Relaxed structures: Pnma NiSi(011) on R-3m CdCl2(0001)

3 cells of NiSi(011) on 8 of CdCl2(0001), with [01-1] along [10-10]; the film is strained by +2.5% and +0.2% in the plane and −0.7% along its normal. The learned potential PET-MAD placed the film on the substrate, for up to three pairs of terminations. DFT then relaxed up to 6 Å on each side of the interface, with the rest of the substrate held and the rest of the film rigid, and the same atoms of each slab alone.

The interface (32 Cd, 64 Cl, 60 Ni and 60 Si atoms), relaxed in r2SCAN+rVV10:
216
Lattice="0 6.6513 0 -15.3605 0 0 0 0 50.4" pbc="T T F"
Cl -13.443 1.107 7.224
Cl -9.603 1.107 7.224
Cl -5.763 1.107 7.224
Cl -1.923 1.107 7.224
Cl -11.523 4.432 7.224
Cl -7.683 4.432 7.224
Cl -3.843 4.432 7.224
Cl -0.003 4.432 7.224
Cd -13.442 3.325 8.667
Cd -9.602 3.325 8.667
Cd -5.762 3.325 8.667
Cd -1.922 3.325 8.667
Cd -11.522 6.651 8.667
Cd -7.682 6.651 8.667
Cd -3.842 6.651 8.667
Cd -0.002 6.651 8.667
Cl -11.523 2.217 10.103
Cl -7.683 2.217 10.103
Cl -3.843 2.217 10.103
Cl -0.003 2.217 10.103
Cl -13.443 5.542 10.103
Cl -9.603 5.542 10.103
Cl -5.763 5.542 10.103
Cl -1.923 5.542 10.103
Cl -11.52 0 13.065
Cl -7.68 0 13.065
Cl -3.84 0 13.065
Cl 0 0 13.065
Cl -13.441 3.326 13.065
Cl -9.6 3.326 13.065
Cl -5.76 3.326 13.065
Cl -1.92 3.326 13.065
Cd -11.52 2.217 14.504
Cd -7.68 2.217 14.504
Cd -3.84 2.217 14.504
Cd 0 2.217 14.504
Cd -13.441 5.543 14.504
Cd -9.6 5.543 14.504
Cd -5.76 5.543 14.504
Cd -1.92 5.543 14.504
Cl -13.441 1.109 15.943
Cl -9.6 1.109 15.943
Cl -5.76 1.109 15.943
Cl -1.92 1.109 15.943
Cl -11.52 4.434 15.943
Cl -7.68 4.434 15.943
Cl -3.84 4.434 15.943
Cl 0 4.434 15.943
Cl -11.52 2.217 18.857
Cl -7.68 2.217 18.857
Cl -3.84 2.217 18.857
Cl 0 2.217 18.857
Cl -13.441 5.543 18.857
Cl -9.6 5.543 18.857
Cl -5.76 5.543 18.857
Cl -1.92 5.543 18.857
Cd -13.441 1.109 20.296
Cd -9.6 1.109 20.296
Cd -5.76 1.109 20.296
Cd -1.92 1.109 20.296
Cd -11.52 4.434 20.296
Cd -7.68 4.434 20.296
Cd -3.84 4.434 20.296
Cd 0 4.434 20.296
Cl -11.52 0 21.735
Cl -7.68 0 21.735
Cl -3.84 0 21.735
Cl 0 0 21.735
Cl -13.441 3.326 21.735
Cl -9.6 3.326 21.735
Cl -5.76 3.326 21.735
Cl -1.92 3.326 21.735
Cl -13.44 1.135 24.609
Cl -5.734 1.143 24.601
Cl -1.903 1.128 24.604
Cl -9.597 1.151 24.605
Cl -15.337 4.478 24.603
Cl -11.499 4.458 24.609
Cl -7.678 4.457 24.605
Cl -3.842 4.471 24.6
Cd -11.521 0.035 26.027
Cd -3.818 0.034 26.037
Cd -7.667 0.051 26.002
Cd -13.416 3.357 26.032
Cd -5.759 3.364 26.029
Cd -1.907 3.377 25.996
Cd -15.351 0.02 26.059
Cd -9.589 3.345 26.06
Cl -3.813 2.276 27.445
Cl -0.007 2.263 27.434
Cl -9.576 5.588 27.435
Cl -11.521 2.242 27.484
Cl -7.645 2.259 27.48
Cl -13.412 5.569 27.478
Cl -5.767 5.601 27.451
Cl -1.927 5.58 27.484
Si -14.531 1.838 30.538
Si -9.427 1.824 30.504
Si -15.314 5.154 30.5
Si -4.317 1.832 30.564
Si -10.199 5.166 30.551
Si -5.055 5.154 30.557
Ni -11.08 3.184 31.256
Ni -5.965 3.186 31.263
Ni -0.838 3.189 31.268
Ni -13.656 6.51 31.259
Ni -8.536 6.516 31.27
Ni -3.409 6.512 31.26
Ni -11.023 0.485 31.509
Ni -5.912 0.488 31.5
Ni -0.777 0.491 31.475
Ni -13.715 3.812 31.5
Ni -8.596 3.816 31.475
Ni -3.462 3.813 31.506
Si -12.697 1.848 32.148
Si -2.452 1.843 32.135
Si -7.596 1.855 32.141
Si -12.043 5.17 32.146
Si -6.918 5.17 32.134
Si -1.779 5.181 32.141
Si -14.596 0.401 33.221
Si -9.465 0.41 33.233
Si -4.348 0.409 33.227
Si -15.268 3.733 33.23
Si -10.139 3.726 33.22
Si -5.029 3.736 33.229
Ni -11.129 1.756 33.937
Ni -6.011 1.761 33.929
Ni -0.889 1.757 33.934
Ni -13.607 5.081 33.938
Ni -8.485 5.084 33.932
Ni -3.363 5.086 33.929
Ni -13.672 2.336 34.247
Ni -3.432 2.338 34.242
Ni -11.063 5.662 34.242
Ni -5.942 5.663 34.245
Ni -8.551 2.335 34.26
Ni -0.824 5.659 34.259
Si -12.719 0.364 35.011
Si -7.593 0.365 35.014
Si -2.478 0.368 35.013
Si -12.016 3.691 35.013
Si -6.898 3.695 35.015
Si -1.782 3.69 35.015
Si -15.286 2.084 35.994
Si -10.165 2.084 35.994
Si -5.045 2.084 35.994
Si -14.57 5.408 35.994
Si -9.45 5.408 35.994
Si -4.33 5.408 35.994
Ni -11.12 0.098 36.744
Ni -6 0.098 36.744
Ni -0.88 0.098 36.744
Ni -13.615 3.424 36.749
Ni -8.495 3.424 36.749
Ni -3.375 3.424 36.749
Ni -13.682 0.673 37.092
Ni -8.562 0.673 37.092
Ni -3.442 0.673 37.092
Ni -11.054 3.995 37.095
Ni -5.934 3.995 37.095
Ni -0.814 3.995 37.095
Si -12.015 2.012 37.848
Si -6.895 2.012 37.848
Si -1.775 2.012 37.848
Si -12.72 5.339 37.846
Si -7.6 5.339 37.846
Si -2.48 5.339 37.846
Si -15.271 0.415 38.81
Si -10.151 0.415 38.81
Si -5.031 0.415 38.81
Si -14.584 3.74 38.811
Si -9.463 3.74 38.811
Si -4.343 3.74 38.811
Ni -13.626 1.778 39.577
Ni -8.506 1.778 39.577
Ni -3.385 1.778 39.577
Ni -11.109 5.104 39.573
Ni -5.988 5.104 39.573
Ni -0.868 5.104 39.573
Ni -11.039 2.335 39.899
Ni -5.919 2.335 39.899
Ni -0.799 2.335 39.899
Ni -13.696 5.662 39.898
Ni -8.576 5.662 39.898
Ni -3.456 5.662 39.898
Si -12.032 0.369 40.589
Si -6.912 0.369 40.589
Si -1.792 0.369 40.589
Si -12.703 3.696 40.589
Si -7.583 3.696 40.589
Si -2.463 3.696 40.589
Si -14.596 2.241 41.689
Si -9.476 2.241 41.689
Si -4.355 2.241 41.689
Si -15.259 5.568 41.69
Si -10.139 5.568 41.69
Si -5.019 5.568 41.69
Ni -13.579 0.275 42.325
Ni -8.459 0.275 42.325
Ni -3.338 0.275 42.325
Ni -11.155 3.602 42.321
Ni -6.035 3.602 42.321
Ni -0.914 3.602 42.321
Ni -11.092 0.899 42.559
Ni -5.972 0.899 42.559
Ni -0.852 0.899 42.559
Ni -13.643 4.228 42.561
Ni -8.523 4.228 42.561
Ni -3.403 4.228 42.561
Si -12.754 2.244 43.254
Si -7.634 2.244 43.254
Si -2.513 2.244 43.254
Si -11.981 5.568 43.261
Si -6.861 5.568 43.261
Si -1.741 5.568 43.261

The strained slab of Pnma NiSi(011) alone (60 Ni and 60 Si atoms), relaxed in r2SCAN+rVV10:
120
Lattice="0 6.6513 0 -15.3605 0 0 0 0 25.92" pbc="T T F"
Si -14.542 1.855 6.543
Si -9.422 1.854 6.543
Si -4.302 1.854 6.543
Si -15.313 5.18 6.544
Si -10.193 5.18 6.544
Si -5.073 5.18 6.544
Ni -11.078 3.206 7.303
Ni -5.958 3.206 7.303
Ni -0.838 3.206 7.303
Ni -13.657 6.532 7.303
Ni -8.537 6.532 7.303
Ni -3.417 6.532 7.303
Ni -11.021 0.51 7.537
Ni -5.901 0.51 7.538
Ni -0.781 0.51 7.537
Ni -13.714 3.836 7.538
Ni -8.594 3.836 7.537
Ni -3.474 3.836 7.537
Si -12.707 1.868 8.179
Si -7.587 1.868 8.179
Si -2.466 1.868 8.179
Si -12.029 5.194 8.179
Si -6.909 5.194 8.178
Si -1.789 5.194 8.178
Si -14.594 0.422 9.263
Si -9.473 0.422 9.264
Si -4.353 0.422 9.264
Si -15.262 3.747 9.264
Si -10.142 3.747 9.264
Si -5.022 3.747 9.264
Ni -11.131 1.776 9.973
Ni -6.011 1.776 9.973
Ni -0.89 1.776 9.973
Ni -13.605 5.102 9.973
Ni -8.485 5.101 9.973
Ni -3.365 5.102 9.973
Ni -13.672 2.351 10.292
Ni -8.552 2.351 10.293
Ni -3.432 2.351 10.293
Ni -11.064 5.676 10.292
Ni -5.943 5.676 10.291
Ni -0.823 5.676 10.292
Si -12.716 0.381 11.052
Si -7.596 0.381 11.052
Si -2.476 0.381 11.052
Si -12.019 3.707 11.053
Si -6.899 3.708 11.053
Si -1.779 3.708 11.053
Si -15.286 2.105 12.032
Si -10.166 2.105 12.032
Si -5.045 2.105 12.032
Si -14.57 5.429 12.033
Si -9.45 5.429 12.033
Si -4.33 5.429 12.033
Ni -11.12 0.118 12.783
Ni -6 0.118 12.783
Ni -0.88 0.118 12.783
Ni -13.616 3.444 12.787
Ni -8.495 3.444 12.787
Ni -3.375 3.444 12.787
Ni -13.682 0.693 13.131
Ni -8.562 0.693 13.131
Ni -3.442 0.693 13.131
Ni -11.054 4.015 13.134
Ni -5.934 4.015 13.134
Ni -0.814 4.015 13.134
Si -12.015 2.032 13.887
Si -6.895 2.032 13.887
Si -1.775 2.032 13.887
Si -12.721 5.359 13.885
Si -7.6 5.359 13.885
Si -2.48 5.359 13.885
Si -15.271 0.435 14.849
Si -10.151 0.435 14.849
Si -5.031 0.435 14.849
Si -14.584 3.76 14.85
Si -9.464 3.76 14.85
Si -4.344 3.76 14.85
Ni -13.626 1.798 15.616
Ni -8.506 1.798 15.616
Ni -3.386 1.798 15.616
Ni -11.109 5.124 15.612
Ni -5.989 5.124 15.612
Ni -0.868 5.124 15.612
Ni -11.04 2.355 15.938
Ni -5.919 2.355 15.938
Ni -0.799 2.355 15.938
Ni -13.696 5.682 15.937
Ni -8.576 5.682 15.937
Ni -3.456 5.682 15.937
Si -12.033 0.389 16.628
Si -6.912 0.389 16.628
Si -1.792 0.389 16.628
Si -12.703 3.717 16.628
Si -7.583 3.717 16.628
Si -2.463 3.717 16.628
Si -14.596 2.261 17.728
Si -9.476 2.261 17.728
Si -4.356 2.261 17.728
Si -15.259 5.589 17.729
Si -10.139 5.589 17.729
Si -5.019 5.589 17.729
Ni -13.579 0.295 18.364
Ni -8.459 0.295 18.364
Ni -3.339 0.295 18.364
Ni -11.155 3.622 18.36
Ni -6.035 3.622 18.36
Ni -0.915 3.622 18.36
Ni -11.092 0.92 18.598
Ni -5.972 0.92 18.598
Ni -0.852 0.92 18.598
Ni -13.644 4.248 18.6
Ni -8.524 4.248 18.6
Ni -3.403 4.248 18.6
Si -12.754 2.264 19.293
Si -7.634 2.264 19.293
Si -2.514 2.264 19.293
Si -11.981 5.588 19.3
Si -6.861 5.588 19.3
Si -1.741 5.588 19.3
